Relaxed structures: I4/mmm Ba4Sb2O(001) on Fm-3m Cs2ZrCl6(100)

2 cells of Ba4Sb2O(001) on 1 of Cs2ZrCl6(100), with [110] along [011]; the film is strained by −1.8% and −1.8% in the plane and +1.3% along its normal. The learned potential PET-MAD placed the film on the substrate, for up to three pairs of terminations. DFT then relaxed up to 6 Å on each side of the interface, with the rest of the substrate held and the rest of the film rigid, and the same atoms of each slab alone.

The interface (24 Ba, 24 Cl, 8 Cs, 6 O, 12 Sb and 4 Zr atoms), relaxed in r2SCAN+rVV10:
78
Lattice="7.2954 0 0 0 7.2954 0 0 0 64" pbc="T T F"
Cl 3.64 3.64 7.713
Cs 3.635 7.294 7.953
Cl 1.911 1.891 10.238
Cl 5.386 1.891 10.226
Zr 3.651 3.646 10.208
Cl 1.902 5.39 10.232
Cl 5.387 5.397 10.224
Cl 3.653 3.646 12.684
Cs 0.006 3.647 12.812
Cs 3.65 7.293 12.866
Cl 7.293 7.291 12.97
Zr 0 0 15.445
Cl 1.75 1.75 15.445
Cl 5.546 1.75 15.445
Cl 1.75 5.546 15.445
Cl 5.546 5.546 15.445
Cl 0 0 17.92
Cs 3.648 0 18.024
Cs 0 3.648 18.024
Cl 3.648 3.648 18.129
Cl 1.898 1.898 20.604
Cl 5.397 1.898 20.604
Zr 3.648 3.648 20.604
Cl 1.898 5.397 20.604
Cl 5.397 5.397 20.604
Cl 3.643 3.648 23.082
Cs 3.633 0.001 23.221
Cs 7.292 3.648 23.176
Cl 7.291 0.001 23.307
Zr 7.274 0.001 25.765
Cl 5.527 1.745 25.762
Cl 1.716 1.75 25.795
Cl 1.716 5.548 25.796
Cl 5.527 5.553 25.763
Cs 7.202 3.648 28.082
Cl 7.248 0.002 28.308
Ba 6.861 7.287 31.468
Ba 3.236 3.638 31.557
Sb 6.869 3.638 32.01
Sb 3.221 7.286 32.077
O 3.222 3.638 34.138
O 6.866 7.286 34.207
Ba 1.39 1.81 34.521
Ba 5.046 1.807 34.53
Ba 1.393 5.468 34.521
Ba 5.049 5.467 34.529
Sb 6.867 3.638 37.207
Sb 3.22 7.285 37.207
Ba 3.217 3.639 37.821
Ba 6.864 7.286 37.821
Ba 6.864 3.64 40.725
Ba 3.216 7.288 40.725
Sb 3.215 3.639 41.341
Sb 6.863 7.286 41.341
Ba 1.394 1.815 43.888
Ba 5.043 1.814 43.887
O 6.866 3.64 43.89
Ba 1.395 5.462 43.887
Ba 5.042 5.463 43.888
O 3.218 7.288 43.89
Sb 3.22 3.638 46.437
Sb 6.867 7.285 46.437
Ba 6.864 3.639 47.051
Ba 3.217 7.286 47.051
Ba 3.216 3.64 49.955
Ba 6.864 7.288 49.955
Sb 6.863 3.639 50.571
Sb 3.215 7.286 50.571
Ba 1.395 1.812 53.246
Ba 5.042 1.815 53.246
Ba 1.395 5.463 53.246
Ba 5.043 5.46 53.246
O 3.221 3.641 53.641
O 6.868 7.289 53.641
Sb 6.866 3.637 55.699
Sb 3.218 7.284 55.699
Ba 3.218 3.639 56.286
Ba 6.865 7.287 56.286

The strained slab of I4/mmm Ba4Sb2O(001) alone (24 Ba, 6 O and 12 Sb atoms), relaxed in r2SCAN+rVV10:
42
Lattice="7.2954 0 0 0 7.2954 0 0 0 38.4" pbc="T T F"
Ba 3.198 3.637 6.833
Ba 6.847 7.285 6.833
Sb 6.847 3.637 7.357
Sb 3.199 7.285 7.357
O 3.198 3.638 9.446
O 6.846 7.286 9.447
Ba 1.375 1.811 9.829
Ba 5.022 1.814 9.829
Ba 1.375 5.46 9.83
Ba 5.024 5.461 9.829
Sb 6.845 3.637 12.518
Sb 3.197 7.285 12.518
Ba 3.195 3.639 13.132
Ba 6.842 7.286 13.132
Ba 6.842 3.64 16.036
Ba 3.194 7.288 16.036
Sb 3.193 3.639 16.652
Sb 6.84 7.286 16.652
Ba 1.372 1.815 19.199
Ba 5.021 1.814 19.198
O 6.844 3.64 19.201
Ba 1.373 5.462 19.198
Ba 5.019 5.463 19.199
O 3.196 7.288 19.201
Sb 3.197 3.637 21.748
Sb 6.845 7.285 21.748
Ba 6.842 3.639 22.363
Ba 3.195 7.286 22.363
Ba 3.194 3.64 25.266
Ba 6.842 7.288 25.266
Sb 6.84 3.639 25.882
Sb 3.193 7.286 25.882
Ba 1.373 1.812 28.557
Ba 5.02 1.815 28.557
Ba 1.372 5.462 28.557
Ba 5.021 5.46 28.557
O 3.198 3.641 28.952
O 6.846 7.289 28.952
Sb 6.843 3.636 31.01
Sb 3.196 7.284 31.01
Ba 3.195 3.639 31.598
Ba 6.843 7.287 31.598
